Relaxed structures: amorphous Fe65P25Si10

A learned potential made each cell by melting and quenching, and DFT then relaxed it at 0 K.

A cell of the glass, with its volume free (Fe63P24Si10), relaxed in r2SCAN:
97
Lattice="10.4683 0 0 0 10.4683 0 0 0 10.4683" pbc="T T T"
Fe 3.498 9.54 0.146
Fe 5.06 1.188 0.198
P 8.186 8.238 0.231
Fe 6.579 6.787 0.326
Fe 9.161 2.954 0.407
Fe 0.314 7.352 0.412
Fe 6.206 9.343 0.448
Fe 1.716 5.391 0.451
Fe 4.206 5.802 0.5
Fe 3.052 3.233 0.719
P 10.049 0.541 0.824
Si 9.382 5.387 0.789
P 4.724 7.933 1.134
P 2.99 0.958 1.382
Fe 6.846 2.692 1.567
Fe 1.349 9.65 1.578
Fe 0.988 1.845 1.787
P 4.887 4.037 1.801
Fe 7.117 5.092 1.778
Fe 2.571 7.47 1.89
Si 6.636 0.408 2
Fe 8.719 9.459 1.97
Fe 8.811 1.477 2.384
Fe 8.576 6.915 2.411
Fe 4.295 9.857 2.503
Fe 4.677 1.848 2.722
Fe 0.444 5.83 2.694
P 0.098 8.122 2.694
Fe 3.01 4.79 2.823
Fe 6.443 8.469 2.836
Fe 9.065 4.088 2.866
Fe 4.911 6.49 2.867
P 1.048 3.675 2.956
P 1.337 0.813 3.816
P 7.525 2.529 3.814
Fe 5.798 3.914 3.758
P 2.469 6.679 4.01
Fe 1.744 9.083 4.015
Fe 7.832 0.21 4.143
Si 6.964 5.89 4.072
Fe 10.098 2.327 4.42
Si 8.569 8.478 4.359
P 5.591 10.182 4.493
Si 3.634 3.12 4.612
Fe 3.981 8.461 4.581
Fe 3.5 0.717 4.683
Fe 0.09 7.195 4.759
P 9.796 5.071 4.865
Fe 1.658 4.572 5.044
Fe 4.334 5.703 5.03
Fe 6.234 7.854 5.163
Fe 9.957 10.35 5.332
Fe 6.105 1.744 5.454
Fe 7.951 3.956 5.538
Fe 8.356 6.607 5.848
Fe 1.8 2.183 5.912
P 5.535 3.932 5.909
Si 8.42 1.698 6.138
Fe 2.286 6.874 6.186
P 1.031 8.645 6.203
Fe 7.441 9.857 6.295
Fe 10.412 3.635 6.624
P 2.818 0.158 6.668
Si 4.437 7.366 6.739
Fe 4.963 9.929 6.709
Fe 4.149 2.083 6.867
Fe 3.544 4.48 6.936
Fe 6.148 5.809 7.055
Fe 9.406 8.475 7.109
P 7.077 7.754 7.266
P 1.424 5.216 7.439
Si 8.548 4.897 7.573
Fe 0.919 10.2 7.716
Fe 6.37 3.445 7.839
P 0.445 1.841 7.899
Fe 6.644 1.001 8.026
Fe 3.097 8.732 8.031
Si 9.083 0.229 8.082
Fe 8.794 2.596 8.269
Fe 0.869 7.376 8.364
Fe 1.89 3.308 8.547
Fe 3.233 0.801 8.798
Fe 7.386 9.193 8.76
P 3.971 2.931 8.949
Fe 8.828 6.857 8.941
Fe 5.058 7.754 9.044
P 5.146 10.008 9.034
Fe 10.356 4.912 9.153
P 5.68 5.553 9.161
P 1.561 9.394 9.612
Fe 7.729 4.706 9.746
P 7.073 2.507 9.779
Fe 9.862 9.341 9.794
Si 2.776 7.265 9.871
Fe 5.403 3.751 10.231
Fe 8.038 0.647 10.321
P 0.927 3.238 10.453

A cell of the glass, with its volume free (Fe67P26Si10), relaxed in r2SCAN:
103
Lattice="10.6384 0 0 0 10.6384 0 0 0 10.6384" pbc="T T T"
P 2.954 0.223 0.04
P 8.634 0.74 0.01
P 3.497 5.448 0.237
Fe 7.295 5.36 0.263
Fe 4.562 1.824 0.62
Fe 5.167 6.859 0.726
Fe 6.526 0.328 0.752
Fe 2.644 3.377 0.758
P 9.095 3.89 1.073
Fe 1.665 6.595 1.141
Fe 10.184 8.154 1.185
Fe 5.229 4.181 1.428
Fe 4.457 9.852 1.406
Fe 7.47 7.551 1.513
Fe 1.757 9.46 1.48
Si 0.496 2.48 1.696
Fe 10.524 0.229 1.924
Fe 8.689 1.854 1.943
Fe 8.377 9.816 1.887
Si 3.329 7.854 2.043
P 6.461 2.251 2.122
Fe 9.52 6.017 2.073
Fe 2.444 1.1 2.235
Fe 7.533 4.208 2.563
P 6.067 5.867 2.601
P 3.845 3.039 2.75
Fe 3.539 5.586 2.779
P 6.122 9.949 2.853
P 1.006 5.464 2.977
Fe 10.021 3.841 3.175
P 9.276 7.962 3.216
Fe 1.816 3.447 3.297
Fe 5.323 7.888 3.266
Fe 4.678 1.031 3.363
Fe 1.157 7.847 3.429
Fe 3.372 9.617 3.634
P 8.844 0.405 3.779
Si 1.153 10.169 3.869
Fe 0.093 1.565 3.992
Fe 5.794 3.152 4.046
Fe 7.619 6.615 4.075
Fe 7.639 9.154 4.221
Fe 8.288 2.512 4.584
P 8.479 4.689 4.56
Si 3.461 7.534 4.679
Fe 6.674 0.685 4.759
Fe 2.57 1.212 4.816
Fe 5.072 5.79 4.756
Fe 10.246 5.916 4.777
Fe 2.246 5.606 4.956
Fe 3.594 3.587 5.059
Fe 9.926 8.499 5.279
P 6.155 7.76 5.409
Fe 0.849 3.412 5.477
Fe 4.885 9.726 5.573
Si 4.795 1.569 5.718
P 1.071 7.343 5.683
Fe 2.155 9.276 5.934
Fe 8.985 0.172 6.05
P 5.866 4.068 6.106
P 9.753 2.22 6.224
Si 8.655 6.767 6.269
Fe 7 2.164 6.731
P 6.9 10.309 6.745
Fe 0.952 0.938 6.783
Si 0.678 5.247 6.831
Si 3.865 5.389 6.796
Fe 6.397 6.139 6.841
Fe 9.007 4.4 6.884
P 2.367 2.736 6.977
P 0.042 9.564 7.099
Fe 3.341 0.512 7.271
Fe 4.452 3.07 7.436
Fe 2.158 6.955 7.503
Si 3.769 8.763 7.64
Fe 8.514 8.822 7.552
Fe 0.257 3.02 8.059
Fe 6.107 8.538 8.108
Fe 6.864 4.123 8.275
Si 8.627 2.415 8.503
Fe 8.243 6.545 8.512
Fe 9.833 0.327 8.748
Fe 7.278 0.514 8.759
Fe 4.071 6.588 8.807
Fe 1.821 9.864 8.799
Fe 2.593 4.525 8.869
P 5.467 1.859 8.959
Fe 0.32 5.749 9.024
Fe 10.369 8.212 9.001
P 6.161 6.175 9.131
Fe 2.924 2.018 9.225
Fe 4.687 10.403 9.285
Fe 9.174 4.389 9.551
P 1.727 7.349 9.639
Fe 4.898 3.983 9.728
P 0.763 3.638 10.091
Fe 8.188 9.068 10.098
Fe 3.512 8.488 10.247
Fe 0.926 1.239 10.349
P 9.294 6.699 10.426
Fe 7.143 2.844 10.539
P 5.967 8.856 10.477
P 10.617 9.82 10.516

A cell of the glass, with its volume free (Fe63P24Si10), relaxed in r2SCAN:
97
Lattice="10.4363 0 0 0 10.4363 0 0 0 10.4363" pbc="T T T"
P 2.855 1.984 0.082
P 7.75 8.501 0.146
Fe 9.831 7.099 0.214
Fe 0.918 3.277 0.308
P 3.353 6.73 0.271
P 4.503 9.802 0.34
Fe 9.514 1.289 0.837
Fe 2.848 4.628 0.934
Fe 6.818 10.287 1.05
Fe 4.698 3.094 1.08
P 0.542 5.282 1.109
Fe 2.354 10.331 1.16
Fe 7.504 6.564 1.314
Fe 8.967 4.099 1.762
Si 0.772 8.689 1.77
Si 6.428 4.504 1.85
Fe 8.954 8.941 1.897
Fe 6.988 2.077 1.969
Fe 3.705 8.394 2.015
Fe 4.775 6.052 2.083
P 0.461 2.305 2.23
Fe 1.921 6.696 2.2
Fe 4.791 0.482 2.292
Fe 2.65 2.215 2.267
Fe 6.197 8.359 2.442
P 8.396 0.421 2.666
Fe 9.684 6.325 2.683
Si 3.417 4.235 3.137
Fe 0.493 0.226 3.169
Fe 1.064 4.213 3.154
P 2.888 0.26 3.385
Fe 5.133 2.514 3.561
P 8.316 7.863 3.587
Fe 9.27 2.202 3.733
P 7.435 3.538 3.692
Fe 7.235 5.896 3.831
Si 6.272 0.142 3.967
Fe 0.197 8.343 3.953
P 5.119 7.03 4.084
Si 2.53 7.882 4.129
Fe 9.304 4.653 4.532
Si 0.785 6.135 4.471
Fe 4.42 9.177 4.462
Fe 5.095 4.864 4.568
Fe 2.327 2.142 4.73
Fe 8.642 10.065 4.728
Fe 6.702 8.369 4.968
Fe 1.97 9.928 5.17
P 0.602 3.399 5.316
Fe 2.609 4.827 5.36
Fe 4.38 0.911 5.547
Fe 9.188 7.237 5.615
P 4.228 3.122 5.666
Fe 6.969 3.499 5.84
P 10.419 9.312 5.944
Fe 0.136 1.185 5.999
P 8.293 1.548 6.006
Fe 4.053 6.894 6.1
Fe 6.515 6.322 6.224
Fe 1.6 7.487 6.219
Fe 6.644 0.087 6.3
P 8.5 5.287 6.51
Fe 0.521 5.256 6.693
Si 3.302 9.146 6.797
Si 2.333 1.096 6.924
Fe 9.417 3.224 7.026
Si 7.862 8.615 7
Fe 4.683 4.576 7.204
Fe 5.494 8.562 7.358
P 2.679 5.563 7.52
P 4.983 0.369 7.791
Fe 1.148 9.57 7.758
Fe 6.954 2.074 7.904
Fe 7.085 4.616 8.131
Fe 9.27 0.732 8.223
P 5.352 6.524 8.22
P 0.662 7.387 8.271
Fe 9.476 5.79 8.484
Fe 3.244 7.577 8.513
P 0.564 3.94 8.56
Fe 1.067 1.75 8.771
Fe 6.987 9.856 8.827
P 5.211 3.347 8.939
Fe 7.394 7.098 8.912
Fe 9.366 8.665 8.887
Fe 2.987 3.7 9.065
Fe 2.981 0.136 9.161
Fe 9.114 3.097 9.472
Fe 1.507 5.751 9.506
Fe 5.243 1.279 9.809
P 7.671 1.271 9.95
Si 0.427 10.257 9.939
P 8.103 5.181 10.11
Fe 5.33 5.325 10.134
Fe 1.652 8.323 10.16
Fe 6.93 3.298 10.341
Fe 5.412 7.819 10.431

A cell of the glass, with its volume free (Fe67P26Si10), relaxed in r2SCAN:
103
Lattice="10.6116 0 0 0 10.6116 0 0 0 10.6116" pbc="T T T"
Fe 1.497 5.578 0.018
Fe 3.74 2.177 0.167
Fe 9.425 6.183 0.17
Fe 6.549 5.513 0.409
Si 7.25 9.491 0.432
P 8.383 4.164 0.453
P 1.771 7.726 0.587
P 0.043 0.352 0.982
Fe 3.835 6.304 1.017
Fe 9.097 2.096 1.138
P 5.131 3.868 1.069
Fe 3.634 8.91 1.087
Fe 1.005 2.565 1.408
P 4.493 0.447 1.532
Fe 7.787 7.7 1.618
Fe 6.746 1.038 1.65
Fe 2.892 4.137 1.684
Fe 2.273 0.465 1.814
Si 0.07 4.797 1.785
P 5.765 7.037 2.042
Fe 8.784 10.257 2.105
Fe 7.163 3.336 2.214
P 9.918 7.434 2.162
Fe 0.76 9.109 2.264
Fe 5.855 9.3 2.309
Fe 8.418 5.597 2.425
Fe 1.63 6.509 2.452
Fe 4.374 2.346 2.551
Fe 5.344 5.023 2.923
Fe 0.028 1.209 3.24
P 8.291 1.597 3.438
P 2.322 1.943 3.541
Fe 9.475 3.641 3.473
P 3.27 5.404 3.473
Si 3.688 9.643 3.452
Fe 1.305 4.001 3.64
Fe 4.176 7.394 3.578
P 7.424 9.604 3.88
Fe 9.25 8.457 4.022
P 7.291 4.585 4.083
Fe 10.472 6.183 4.143
Si 1.775 8.075 4.118
Si 5.93 2.584 4.166
Fe 6.958 6.897 4.2
Fe 3.723 3.505 4.524
Fe 1.884 10.494 4.472
P 10.315 10.21 4.775
Fe 5.505 9.283 4.918
Fe 7.156 0.913 5.356
Fe 9.572 1.988 5.423
Fe 2.132 5.853 5.358
P 0.068 4.16 5.46
P 5.22 7.134 5.589
Fe 1.757 2.381 5.749
Fe 5.673 4.673 5.655
P 8.971 7.163 5.797
Fe 3.296 8.45 5.834
Fe 8.491 4.891 5.873
Fe 0.512 8.364 6.149
Fe 7.584 8.853 6.133
P 2.743 0.213 6.415
Fe 5.117 2.156 6.363
P 3.558 4.042 6.639
Fe 0.542 0.249 6.697
Si 7.697 2.872 6.671
Fe 0.05 6.049 6.764
P 6.028 10.311 6.844
Fe 7.001 6.509 7.07
Fe 4.143 6.058 7.154
P 2.183 7.083 7.332
Fe 8.777 0.362 7.367
Fe 10.068 3.577 7.532
Fe 5.133 8.325 7.61
Fe 4.261 0.311 7.947
P 1.015 2.078 7.856
Fe 5.982 4.042 8.027
Fe 2.355 9.236 7.955
Fe 6.747 1.342 8.107
Fe 9.154 7.877 8.054
Fe 1.918 4.954 8.198
Fe 3.083 2.662 8.262
P 0.051 9.571 8.382
Fe 7.226 9.318 8.607
Fe 8.059 5.017 8.803
P 10.346 5.502 8.846
P 4.981 2.088 9.016
Si 8.579 2.574 8.99
Si 5.529 6.263 9.001
Fe 0.788 7.448 9.061
Fe 10.424 1.067 9.403
Fe 3.286 7.137 9.436
P 4.11 9.272 9.406
Si 2.491 0.724 9.543
Fe 4.091 4.594 9.751
Si 7.664 7.276 9.767
Fe 8.23 0.596 10.076
P 2.088 3.466 10.123
Fe 10.439 3.718 10.126
Fe 5.588 0.208 10.249
Fe 6.632 2.885 10.282
Fe 1.267 9.667 10.314
Fe 5.599 8.009 10.514
Fe 9.513 8.885 10.478
